Relaxed surfaces of InAgSiSe4 (I-4)

Miller indices refer to the conventional cell with roughly a = 5.5 Å, c = 11.5 Å. A slab's termination, or an adsorbate's site, needn't be the most stable one. Unless it was free, the lattice is the bulk crystal's, which may come from another functional.

A (001) slab (6 Ag, 6 In, 24 Se and 6 Si atoms), relaxed in r2SCAN+rVV10 with the first 24 atoms held:
42
Lattice="5.5223 0 0 0 11.0446 0 0 0 31.9588" pbc="T T F"
Se 4.133 1.074 11.599
Se 1.389 4.449 11.599
Se 4.133 6.596 11.599
Se 1.389 9.971 11.599
Ag 0 2.761 13.053
Ag 0 8.283 13.053
Se 1.688 1.372 14.506
Se 3.835 4.15 14.506
Se 1.688 6.895 14.506
Se 3.835 9.672 14.506
In 0 0 15.979
Si 2.761 2.761 15.979
In 0 5.522 15.979
Si 2.761 8.283 15.979
Se 4.15 1.688 17.452
Se 1.372 3.835 17.452
Se 4.15 7.21 17.452
Se 1.372 9.357 17.452
Ag 2.761 0 18.906
Ag 2.761 5.522 18.906
Se 1.074 1.389 20.359
Se 4.449 4.133 20.359
Se 1.074 6.911 20.359
Se 4.449 9.656 20.359
Ag 2.761 0 8.194
Se 4.313 4.304 8.598
Se 1.21 6.743 8.599
Se 0.933 1.542 8.669
Se 4.59 9.504 8.668
Si 0 0 10.141
In 2.816 2.859 10.125
Si 0 5.523 10.083
In 2.708 8.186 10.124
Si 5.489 0.065 21.844
Si 0.034 5.458 21.844
In 2.761 8.284 21.805
In 2.761 2.761 21.871
Se 4.281 1.219 23.346
Se 1.241 4.303 23.346
Se 3.995 6.448 23.303
Se 1.527 10.119 23.303
Ag 0 8.284 23.786

A (110) slab (8 Ag, 8 In, 32 Se and 8 Si atoms), relaxed in r2SCAN+rVV10:
56
Lattice="7.8097 0 0 0 11.7058 0 0 0 30.0195" pbc="T T F"
Se 2.772 7.223 6.889
Se 4.385 0.305 7.308
In 6.935 0.852 7.782
Si 2.309 6.043 8.554
Se 0.21 5.066 8.69
Se 3.599 10.279 8.713
Ag 0.914 2.551 8.865
Se 0.044 10.242 9.226
Se 3.887 4.493 9.35
Ag 5.601 9.009 9.613
Se 5.973 1.405 10.758
Se 2.226 7.285 10.865
In 3.77 11.623 10.927
Si 7.749 11.61 10.998
Se 1.639 1.454 11.167
In 0.029 5.732 11.184
Si 3.971 5.77 11.213
Se 5.705 7.23 11.433
Se 7.505 10.205 12.798
Ag 5.867 2.873 12.916
Se 3.688 4.342 12.948
Ag 1.875 8.844 13.137
Se 4.074 10.24 13.186
Se 0.232 4.31 13.349
Se 2.119 1.438 14.785
Se 6.112 7.317 14.877
Si 3.878 11.677 14.942
In 7.747 11.678 14.93
Se 5.603 1.464 15.142
Si 0.027 5.824 15.078
In 3.968 5.826 15.09
Se 1.786 7.291 15.235
Se 3.673 10.163 16.67
Se 7.641 4.387 16.834
Ag 2.03 2.991 16.882
Ag 5.848 8.726 17.103
Se 0.217 10.195 17.071
Se 4.21 4.352 17.222
Se 6.01 1.377 18.586
In 3.875 11.585 18.836
Si 7.743 11.623 18.807
Se 2.266 7.307 18.852
Si 3.965 5.757 19.022
In 0.135 5.77 19.092
Se 1.679 1.433 19.155
Se 5.742 7.258 19.262
Ag 6.113 3.156 20.406
Se 0.017 10.346 20.67
Se 3.861 4.389 20.794
Ag 2.991 8.404 21.154
Se 0.306 4.426 21.306
Se 3.695 10.919 21.329
Si 1.596 0.19 21.466
In 4.78 6.705 22.237
Se 7.33 6.158 22.711
Se 1.133 1.371 23.13

A (001) slab (3 Ag, 3 In, 12 Se and 3 Si atoms), relaxed in r2SCAN+rVV10 with the first 10 atoms held:
21
Lattice="5.5223 0 0 0 5.5223 0 0 0 30.5052" pbc="T T F"
Se 1.074 1.389 11.599
Se 4.449 4.133 11.599
Ag 2.761 0 13.053
Se 4.15 1.688 14.506
Se 1.372 3.835 14.506
In 0 0 15.979
Si 2.761 2.761 15.979
Se 1.688 1.372 17.452
Se 3.835 4.15 17.452
Ag 0 2.761 18.906
Ag 0 2.761 8.116
Se 4.051 0.914 8.607
Se 1.472 4.608 8.607
In 2.761 2.761 10.135
Si 0 0 10.162
Se 4.138 1.084 20.327
Se 1.385 4.438 20.327
Si 0 0 21.828
In 2.761 2.761 21.857
Se 1.178 1.267 23.292
Se 4.344 4.255 23.292

A (105) slab (5 Ag, 5 In, 20 Se and 5 Si atoms), relaxed in r2SCAN+rVV10 with the first 14 atoms held:
35
Lattice="5.5223 0 0 -2.7612 14.9952 0 0 0 25.611" pbc="T T F"
Se 4.133 3.848 11.107
In 0 14.738 11.247
Se 1.688 10.342 11.511
Ag 0 5.969 11.786
Se 1.389 1.871 11.945
Si 2.761 12.195 12.325
Se 3.835 7.815 12.582
Se 1.372 13.759 13.262
In 0 9.653 13.403
Se 1.688 5.258 13.666
Ag 0 0.885 13.942
Se -1.372 11.782 14.1
Si 2.761 7.111 14.48
Se 3.835 2.731 14.738
Se 4.286 5.529 7.25
Se 1.111 2.746 8.275
Se -1.321 9.084 8.315
Si -0.399 7.152 8.48
In 2.639 4.616 9.093
Se 4.279 0.498 9.304
Se 1.422 6.933 9.769
Ag -0.37 10.696 10.01
Si -0.042 2.214 10.147
Se -1.702 12.894 10.426
Se 1.443 8.729 15.418
In -0.007 4.55 15.523
Se 1.723 0.079 15.81
Ag 2.448 11.187 15.896
Se -1.252 6.803 16.238
Si 2.735 1.97 16.645
In 2.416 14.456 17.313
Ag 2.732 5.284 17.373
Se 1.17 3.424 17.613
Se 1.468 12.287 17.888
Se 3.955 1.475 18.45

A (103) slab (4 Ag, 4 In, 16 Se and 4 Si atoms), relaxed in r2SCAN+rVV10 with the first 12 atoms held:
28
Lattice="5.5223 0 0 -2.7612 10.1426 0 0 0 26.1841" pbc="T T F"
Si 0 3.378 10.788
Se -1.389 5.104 11.372
Ag 0 7.321 11.585
Se -1.688 9.294 11.971
In 2.761 1.122 12.382
Se 1.389 3.351 12.611
Se 1.688 7.026 13.573
Si 2.761 9.01 13.975
Se 4.133 0.594 14.558
Ag 0 2.811 14.772
Se 3.835 4.784 15.157
In 0 6.755 15.568
Se -1.233 6.029 7.211
Se -1.297 9.725 7.489
Si -0.374 7.88 8.065
Se 1.033 3.65 8.747
Ag 2.454 1.464 8.87
In 2.691 5.588 9.246
Se 1.417 7.935 9.409
Se 4.492 1.366 10.392
Se -1.352 9 15.763
Se 1.716 2.525 16.781
Si 2.735 4.566 17.189
Ag 2.425 8.765 17.631
Se 1.364 6.322 17.718
In -0.374 2.251 18.363
Se 3.997 4.474 19.028
Se 4.194 0.202 19.263
